Relaxed structures from a DFT study of C on Ge's site at the 30° Shockley partial in Ge (Fd-3m)

They can include metastable forms and reference structures, such as a clean host or a free molecule. Learned potentials proposed many of the starting structures, and made any amorphous part.

The defect in the dipole's cell (CGe575, charge -1, net moment 1 μB), relaxed in r2SCAN:
576
Lattice="21.4749 -19.7064 0.976 20.3655 19.7064 -0.8394 0 0 16.0607" pbc="T T T"
Ge 12.513 9.429 -0.34
Ge 28.777 10.239 -0.283
Ge 17.225 6.147 -0.164
Ge 26.499 6.957 -0.188
Ge 19.524 9.42 -0.151
Ge 26.474 9.407 -0.197
Ge 14.847 10.258 -0.226
Ge 14.866 12.735 -0.212
Ge 17.281 3.688 -0.093
Ge 24.252 3.683 -0.077
Ge 24.192 6.137 -0.133
Ge 19.547 6.961 -0.134
Ge 21.846 10.234 -0.146
Ge 21.851 12.693 -0.117
Ge 17.212 13.528 -0.132
Ge 24.167 13.512 -0.144
Ge 17.263 15.99 -0.06
Ge 24.202 15.969 -0.078
Ge 21.948 2.86 -0.05
Ge 19.607 16.812 -0.029
Ge 19.757 -0.416 0.089
Ge 15.203 0.404 0.075
Ge 22.059 0.404 0.066
Ge 12.937 -0.432 0.155
Ge 12.971 -2.904 0.287
Ge 26.904 -2.851 0.268
Ge 29.336 -6.935 0.425
Ge 10.748 -6.308 0.459
Ge 31.668 -6.074 0.526
Ge 10.742 -3.9 0.46
Ge 31.684 -3.574 0.463
Ge 8.412 -7.034 0.583
Ge 6.14 -2.899 0.701
Ge 34.045 -2.812 0.881
Ge 6.203 -0.412 0.874
Ge 3.947 0.427 0.969
Ge 41.262 -0.42 1.094
Ge 38.967 0.417 1.144
Ge 4.231 2.887 1.2
Ge 34.251 -0.363 1.333
Ge 6.601 3.688 1.281
Ge 6.647 6.156 1.367
Ge 34.554 3.766 1.494
Ge 34.579 6.202 1.537
Ge 8.996 6.944 1.579
Ge 11.347 10.277 1.639
Ge 32.25 2.99 1.721
Ge 13.712 6.139 1.747
Ge 29.966 6.984 1.663
Ge 29.948 9.428 1.691
Ge 9.599 -0.655 1.796
Ge 11.436 2.81 1.754
Ge 13.756 3.672 1.833
Ge 27.668 6.152 1.811
Ge 16.04 6.967 1.824
Ge 16.025 9.433 1.798
Ge 25.315 10.225 1.82
Ge 25.312 12.676 1.845
Ge 18.461 2.865 1.941
Ge 25.422 2.867 1.934
Ge 20.775 3.682 1.946
Ge 27.712 3.701 1.869
Ge 20.714 6.139 1.885
Ge 23.028 6.955 1.874
Ge 23.002 9.41 1.86
Ge 18.357 10.242 1.852
Ge 18.369 12.704 1.879
Ge 20.698 13.52 1.899
Ge 30.093 -0.383 2.032
Ge 25.576 0.412 2.02
Ge 20.746 15.979 1.97
Ge 23.071 16.806 1.953
Ge 16.293 -0.421 2.135
Ge 23.272 -0.414 2.063
Ge 11.75 0.381 2.135
Ge 18.593 0.409 2.094
Ge 18.756 -16.819 2.189
Ge 21.08 -15.989 2.169
Ge 21.133 -13.53 2.244
Ge 21.077 -3.688 2.21
Ge 16.424 -2.878 2.226
Ge 23.391 -2.868 2.214
Ge 16.521 -12.691 2.305
Ge 23.46 -12.709 2.262
Ge 16.524 -10.241 2.331
Ge 23.481 -10.246 2.295
Ge 18.836 -9.421 2.291
Ge 25.81 -9.43 2.343
Ge 18.816 -6.966 2.279
Ge 25.803 -6.965 2.323
Ge 14.174 -6.171 2.345
Ge 21.13 -6.145 2.268
Ge 14.131 -3.715 2.292
Ge 28.094 -3.673 2.32
Ge 28.131 -6.139 2.405
Ge 9.582 -3.013 2.434
Ge 30.414 -2.81 2.396
Ge 32.244 0.64 2.377
Ge 30.493 -10.274 2.509
Ge 11.897 -9.471 2.453
Ge 11.883 -7.03 2.478
Ge 32.843 -6.941 2.569
Ge 7.256 -6.223 2.611
Ge 7.276 -3.783 2.655
Ge 35.192 -6.156 2.777
Ge 7.573 0.371 2.803
Ge 35.24 -3.691 2.861
Ge 37.607 -2.891 2.943
Ge 2.826 -0.426 2.965
Ge 0.542 0.417 3.019
Ge 37.889 -0.432 3.165
Ge 35.633 0.403 3.249
Ge 7.799 2.821 3.271
Ge 35.696 2.887 3.443
Ge 10.175 6.082 3.624
Ge 33.429 7.009 3.565
Ge 10.171 3.583 3.686
Ge 31.103 3.88 3.697
Ge 31.093 6.285 3.695
Ge 12.51 6.941 3.726
Ge 12.514 9.427 3.678
Ge 28.792 10.226 3.73
Ge 26.508 6.966 3.827
Ge 26.479 9.416 3.818
Ge 14.852 10.243 3.798
Ge 14.874 12.712 3.822
Ge 14.952 2.855 3.886
Ge 28.872 2.891 3.874
Ge 17.273 3.685 3.926
Ge 24.257 3.683 3.939
Ge 17.216 6.148 3.855
Ge 24.202 6.139 3.88
Ge 19.542 6.96 3.884
Ge 19.522 9.42 3.865
Ge 21.844 10.237 3.87
Ge 21.854 12.697 3.898
Ge 17.213 13.521 3.894
Ge 24.175 13.514 3.87
Ge 24.219 15.974 3.934
Ge 28.916 0.42 4.02
Ge 21.954 2.863 3.965
Ge 17.267 15.981 3.975
Ge 19.605 16.809 3.997
Ge 19.805 -0.412 4.091
Ge 26.65 -0.41 4.091
Ge 15.081 0.401 4.124
Ge 22.105 0.409 4.069
Ge 22.217 -16.817 4.167
Ge 17.632 -15.98 4.222
Ge 24.557 -15.989 4.193
Ge 17.6 -3.696 4.233
Ge 24.568 -3.693 4.248
Ge 19.903 -2.869 4.206
Ge 12.771 -0.457 4.234
Ge 17.669 -13.524 4.291
Ge 24.618 -13.527 4.273
Ge 19.984 -12.703 4.263
Ge 26.958 -12.714 4.34
Ge 19.994 -10.244 4.295
Ge 15.368 -9.424 4.349
Ge 22.314 -9.426 4.299
Ge 15.348 -6.974 4.341
Ge 22.296 -6.967 4.286
Ge 24.618 -6.152 4.315
Ge 17.653 -6.15 4.288
Ge 12.974 -2.906 4.309
Ge 26.883 -2.86 4.288
Ge 13.068 -10.267 4.432
Ge 26.986 -10.243 4.366
Ge 29.336 -6.944 4.439
Ge 29.325 -9.428 4.488
Ge 10.702 -6.178 4.483
Ge 31.674 -6.088 4.537
Ge 10.685 -3.715 4.491
Ge 31.688 -3.593 4.472
Ge 8.409 -7.031 4.599
Ge 6.182 -2.932 4.71
Ge 6.389 -0.462 4.826
Ge 34.08 -2.851 4.866
Ge 4.082 0.404 4.942
Ge 32.322 0.636 4.938
Ge 34.465 -0.419 5.232
Ge 41.242 -0.426 5.156
Ge 38.967 0.417 5.224
Ge 4.25 2.874 5.206
Ge 6.613 3.677 5.277
Ge 6.654 6.148 5.373
Ge 34.588 3.774 5.474
Ge 34.591 6.21 5.546
Ge 32.294 2.987 5.606
Ge 9 6.94 5.59
Ge 29.955 7.014 5.742
Ge 29.944 9.449 5.739
Ge 11.344 10.275 5.656
Ge 11.404 2.792 5.785
Ge 13.701 6.127 5.768
Ge 27.663 6.155 5.833
Ge 16.032 6.959 5.848
Ge 16.022 9.428 5.825
Ge 25.314 10.223 5.837
Ge 30.28 -0.359 5.949
Ge 13.738 3.654 5.854
Ge 27.711 3.701 5.88
Ge 20.717 6.139 5.898
Ge 23.031 6.954 5.887
Ge 23.002 9.409 5.874
Ge 18.356 10.237 5.871
Ge 18.372 12.7 5.901
Ge 25.306 12.672 5.867
Ge 20.701 13.519 5.916
Ge 18.466 2.866 5.953
Ge 25.419 2.867 5.957
Ge 20.778 3.682 5.96
Ge 20.752 15.979 5.989
Ge 23.08 16.808 5.966
Ge 16.334 -0.421 6.103
Ge 23.236 -0.416 6.116
Ge 18.627 0.411 6.079
Ge 25.526 0.412 6.097
Ge 18.755 -16.816 6.212
Ge 21.078 -15.984 6.192
Ge 21.071 -3.69 6.229
Ge 16.432 -2.877 6.234
Ge 23.382 -2.871 6.234
Ge 21.133 -13.525 6.264
Ge 16.531 -12.685 6.314
Ge 23.459 -12.702 6.281
Ge 16.528 -10.236 6.346
Ge 23.482 -10.24 6.312
Ge 18.838 -9.419 6.309
Ge 18.814 -6.965 6.299
Ge 25.809 -6.958 6.338
Ge 21.126 -6.146 6.287
Ge 14.139 -3.715 6.314
Ge 28.109 -3.657 6.332
Ge 11.575 0.355 6.258
Ge 11.898 -9.466 6.443
Ge 25.813 -9.424 6.361
Ge 11.888 -7.03 6.443
Ge 14.181 -6.17 6.355
Ge 28.141 -6.129 6.415
Ge 30.443 -2.797 6.402
Ge 30.493 -10.279 6.525
Ge 32.836 -6.944 6.591
Ge 7.252 -6.236 6.637
Ge 9.549 -3.004 6.583
Ge 7.255 -3.797 6.706
Ge 35.184 -6.159 6.797
Ge 35.225 -3.696 6.888
Ge 2.88 -0.423 6.942
Ge 7.388 0.41 6.926
Ge 37.585 -2.885 6.965
Ge 0.588 0.414 7.019
Ge 37.781 -0.417 7.21
Ge 9.527 -0.651 7.257
Ge 35.503 0.446 7.298
Ge 7.762 2.844 7.305
Ge 35.662 2.913 7.465
Ge 10.165 6.087 7.644
Ge 33.432 7.011 7.577
Ge 10.153 3.591 7.709
Ge 31.169 3.697 7.699
Ge 31.142 6.156 7.699
Ge 12.505 6.943 7.743
Ge 12.512 9.428 7.694
Ge 26.499 6.96 7.846
Ge 26.474 9.409 7.835
Ge 28.781 10.232 7.763
Ge 14.847 10.255 7.821
Ge 14.966 2.854 7.898
Ge 28.88 2.892 7.882
Ge 17.281 3.688 7.94
Ge 17.224 6.148 7.87
Ge 24.193 6.137 7.899
Ge 19.547 6.961 7.899
Ge 19.524 9.42 7.883
Ge 21.846 10.235 7.887
Ge 14.864 12.733 7.851
Ge 21.85 12.694 7.916
Ge 17.21 13.528 7.909
Ge 24.167 13.512 7.889
Ge 29.104 0.447 7.986
Ge 21.949 2.86 7.982
Ge 24.252 3.683 7.957
Ge 17.261 15.99 7.992
Ge 24.202 15.969 7.956
Ge 19.604 16.812 8.012
Ge 19.764 -0.414 8.126
Ge 26.79 -0.404 8.075
Ge 15.203 0.404 8.105
Ge 22.068 0.405 8.108
Ge 22.228 -16.819 8.179
Ge 17.616 -15.983 8.241
Ge 24.568 -15.992 8.199
Ge 19.897 -2.87 8.226
Ge 12.937 -0.432 8.185
Ge 17.662 -13.525 8.309
Ge 24.622 -13.53 8.283
Ge 19.979 -12.704 8.281
Ge 19.995 -10.245 8.312
Ge 22.315 -9.424 8.316
Ge 22.302 -6.964 8.3
Ge 17.644 -6.149 8.306
Ge 24.624 -6.146 8.329
Ge 17.593 -3.693 8.252
Ge 24.576 -3.685 8.26
Ge 12.972 -2.904 8.319
Ge 26.897 -2.859 8.301
Ge 26.963 -12.723 8.351
Ge 26.986 -10.25 8.38
Ge 13.052 -10.25 8.447
Ge 15.363 -9.431 8.366
Ge 15.337 -6.98 8.361
Ge 29.323 -9.43 8.502
Ge 29.33 -6.946 8.455
Ge 10.749 -6.308 8.492
Ge 10.742 -3.901 8.491
Ge 31.675 -3.586 8.495
Ge 8.415 -7.039 8.621
Ge 31.662 -6.082 8.556
Ge 6.14 -2.901 8.733
Ge 34.049 -2.823 8.875
Ge 6.199 -0.413 8.909
Ge 3.942 0.426 9.008
Ge 34.248 -0.371 9.242
Ge 41.251 -0.421 9.158
Ge 38.953 0.411 9.233
Ge 4.229 2.885 9.234
Ge 6.599 3.687 9.313
Ge 6.646 6.156 9.399
Ge 34.552 3.76 9.514
Ge 34.581 6.196 9.562
Ge 8.995 6.944 9.611
Ge 32.273 2.924 9.734
Ge 29.979 6.963 9.731
Ge 29.955 9.412 9.741
Ge 11.345 10.279 9.671
Ge 9.599 -0.656 9.825
Ge 11.435 2.81 9.785
Ge 13.712 6.139 9.778
Ge 27.672 6.15 9.841
Ge 16.025 9.432 9.838
Ge 13.755 3.672 9.864
Ge 27.719 3.7 9.896
Ge 20.715 6.137 9.916
Ge 16.039 6.965 9.86
Ge 23.029 6.954 9.906
Ge 23.003 9.409 9.891
Ge 18.356 10.242 9.886
Ge 25.316 10.224 9.853
Ge 18.368 12.705 9.917
Ge 25.313 12.674 9.877
Ge 20.697 13.52 9.933
Ge 18.463 2.863 9.972
Ge 25.429 2.863 9.965
Ge 20.776 3.68 9.978
Ge 20.744 15.979 10.007
Ge 23.069 16.806 9.988
Ge 23.291 -0.413 10.109
Ge 30.17 -0.366 10.082
Ge 18.594 0.408 10.126
Ge 25.603 0.41 10.08
Ge 18.754 -16.822 10.222
Ge 21.078 -15.991 10.201
Ge 21.079 -3.687 10.243
Ge 23.395 -2.869 10.25
Ge 16.293 -0.421 10.167
Ge 11.749 0.382 10.165
Ge 21.131 -13.531 10.278
Ge 16.522 -12.694 10.333
Ge 23.459 -12.71 10.295
Ge 23.479 -10.248 10.327
Ge 18.837 -9.421 10.323
Ge 18.818 -6.966 10.311
Ge 21.132 -6.145 10.301
Ge 14.132 -3.716 10.324
Ge 28.095 -3.674 10.348
Ge 16.425 -2.878 10.258
Ge 16.525 -10.244 10.362
Ge 25.809 -9.431 10.375
Ge 25.802 -6.966 10.354
Ge 14.174 -6.172 10.379
Ge 28.128 -6.141 10.433
Ge 30.41 -2.807 10.426
Ge 32.353 0.598 10.443
Ge 30.491 -10.273 10.542
Ge 11.898 -9.472 10.49
Ge 11.883 -7.032 10.512
Ge 9.582 -3.013 10.465
Ge 32.837 -6.94 10.602
Ge 7.257 -6.224 10.644
Ge 7.277 -3.784 10.687
Ge 35.171 -6.113 10.824
Ge 7.575 0.373 10.832
Ge 35.194 -3.628 10.915
Ge 37.577 -2.872 10.981
Ge 2.821 -0.427 11.008
Ge 0.534 0.415 11.07
Ge 37.768 -0.41 11.24
Ge 35.455 0.4 11.313
Ge 7.799 2.822 11.302
Ge 35.68 2.871 11.463
Ge 33.426 6.988 11.596
Ge 10.171 3.585 11.717
Ge 10.175 6.083 11.655
Ge 31.118 6.193 11.75
Ge 12.512 9.43 11.709
Ge 31.149 3.761 11.753
Ge 12.51 6.943 11.757
Ge 26.481 9.412 11.849
Ge 28.794 10.224 11.767
Ge 14.846 10.256 11.831
Ge 14.952 2.854 11.916
Ge 28.88 2.888 11.898
Ge 17.218 6.143 11.885
Ge 24.203 6.136 11.911
Ge 19.542 6.958 11.914
Ge 26.511 6.961 11.858
Ge 19.523 9.418 11.895
Ge 21.845 10.235 11.901
Ge 14.861 12.733 11.854
Ge 21.857 12.695 11.928
Ge 17.205 13.529 11.925
Ge 24.177 13.513 11.901
Ge 21.959 2.861 11.995
Ge 17.274 3.681 11.957
Ge 24.263 3.681 11.969
Ge 17.249 15.992 12.003
Ge 24.222 15.973 11.964
Ge 19.591 16.81 12.028
Ge 19.805 -0.414 12.123
Ge 26.731 -0.402 12.144
Ge 22.107 0.406 12.102
Ge 29.018 0.438 12.075
Ge 22.212 -16.818 12.202
Ge 24.553 -15.989 12.226
Ge 19.902 -2.871 12.238
Ge 15.078 0.401 12.154
Ge 17.618 -15.992 12.251
Ge 17.659 -13.536 12.323
Ge 24.616 -13.527 12.305
Ge 19.976 -12.707 12.296
Ge 19.992 -10.248 12.327
Ge 22.313 -9.425 12.331
Ge 22.3 -6.965 12.318
Ge 17.651 -6.155 12.319
Ge 24.624 -6.146 12.347
Ge 17.598 -3.699 12.265
Ge 24.579 -3.687 12.282
Ge 12.973 -2.906 12.34
Ge 26.899 -2.852 12.322
Ge 12.77 -0.458 12.263
Ge 26.955 -12.715 12.372
Ge 26.983 -10.245 12.397
Ge 15.364 -9.436 12.381
Ge 15.346 -6.983 12.374
Ge 13.067 -10.284 12.465
Ge 29.32 -9.43 12.521
Ge 29.327 -6.948 12.47
Ge 10.701 -6.179 12.515
Ge 10.685 -3.715 12.522
Ge 31.655 -3.614 12.497
Ge 8.41 -7.033 12.633
Ge 31.657 -6.099 12.568
Ge 6.183 -2.929 12.739
Ge 33.964 -2.729 12.895
Ge 6.396 -0.461 12.854
Ge 4.092 0.406 12.971
Ge 41.202 -0.424 13.196
Ge 4.252 2.876 13.236
Ge 33.989 -0.215 13.281
Ge 38.911 0.418 13.267
Ge 6.614 3.679 13.307
Ge 6.656 6.15 13.403
C 32.244 0.686 13.468
Ge 34.531 3.673 13.504
Ge 32.28 2.657 13.641
Ge 34.547 6.133 13.575
Ge 9.002 6.943 13.621
Ge 11.345 10.281 13.686
Ge 11.405 2.792 13.814
Ge 13.701 6.127 13.797
Ge 29.965 6.987 13.767
Ge 16.023 9.426 13.847
Ge 29.949 9.429 13.766
Ge 13.738 3.654 13.884
Ge 27.721 3.693 13.912
Ge 20.718 6.138 13.927
Ge 27.667 6.146 13.863
Ge 16.032 6.957 13.874
Ge 23.031 6.953 13.916
Ge 23.002 9.407 13.903
Ge 18.356 10.237 13.898
Ge 25.314 10.221 13.866
Ge 18.373 12.7 13.924
Ge 25.308 12.67 13.896
Ge 20.702 13.519 13.943
Ge 30.545 -0.203 13.964
Ge 18.467 2.864 13.983
Ge 25.426 2.865 13.987
Ge 20.779 3.681 13.989
Ge 20.752 15.978 14.011
Ge 23.08 16.807 13.992
Ge 16.33 -0.422 14.132
Ge 23.246 -0.418 14.143
Ge 18.622 0.409 14.107
Ge 25.542 0.409 14.119
Ge 18.741 -16.816 14.246
Ge 21.069 -15.983 14.224
Ge 21.131 -13.523 14.295
Ge 16.494 -12.73 14.345
Ge 23.459 -12.696 14.312
Ge 23.489 -10.231 14.342
Ge 18.824 -9.437 14.339
Ge 18.807 -6.978 14.33
Ge 21.121 -6.153 14.318
Ge 14.137 -3.719 14.344
Ge 21.07 -3.694 14.259
Ge 16.429 -2.879 14.263
Ge 23.383 -2.874 14.265
Ge 11.576 0.355 14.288
Ge 16.51 -10.27 14.377
Ge 25.822 -9.406 14.392
Ge 25.829 -6.932 14.37
Ge 14.179 -6.174 14.385
Ge 28.167 -6.085 14.447
Ge 28.159 -3.593 14.364
Ge 30.511 -2.696 14.43
Ge 11.897 -9.474 14.473
Ge 11.887 -7.036 14.473
Ge 30.494 -10.276 14.555
Ge 32.833 -6.937 14.618
Ge 9.549 -3.003 14.613
Ge 7.25 -6.231 14.664
Ge 7.255 -3.792 14.734
Ge 35.166 -6.105 14.814
Ge 35.184 -3.616 14.891
Ge 37.562 -2.868 14.989
Ge 2.887 -0.424 14.962
Ge 0.598 0.417 15.03
Ge 7.393 0.411 14.955
Ge 37.666 -0.397 15.234
Ge 9.53 -0.65 15.288
Ge 35.333 0.455 15.317
Ge 7.764 2.846 15.335
Ge 35.646 2.902 15.51
Ge 33.425 6.99 15.604
Ge 10.154 3.592 15.739
Ge 31.179 3.634 15.69
Ge 10.167 6.087 15.674
Ge 31.145 6.11 15.718
Ge 12.506 6.944 15.773
Ge 14.967 2.854 15.928
Ge 28.877 2.886 15.925
Ge 29.131 0.444 15.965
Ge 26.807 -0.4 16.091
Ge 22.229 -16.817 16.206
Ge 24.568 -15.989 16.227
Ge 17.602 -15.987 16.277
Ge 17.653 -13.531 16.34
Ge 24.624 -13.527 16.311
Ge 19.972 -12.706 16.31
Ge 19.992 -10.247 16.341
Ge 22.314 -9.424 16.346
Ge 22.303 -6.964 16.33
Ge 17.64 -6.154 16.335
Ge 17.59 -3.696 16.281
Ge 24.581 -3.682 16.289
Ge 19.893 -2.872 16.254
Ge 26.965 -12.719 16.38
Ge 26.99 -10.245 16.409
Ge 15.357 -9.44 16.394
Ge 15.334 -6.987 16.389
Ge 24.627 -6.142 16.359
Ge 13.049 -10.266 16.475
Ge 29.326 -9.423 16.531
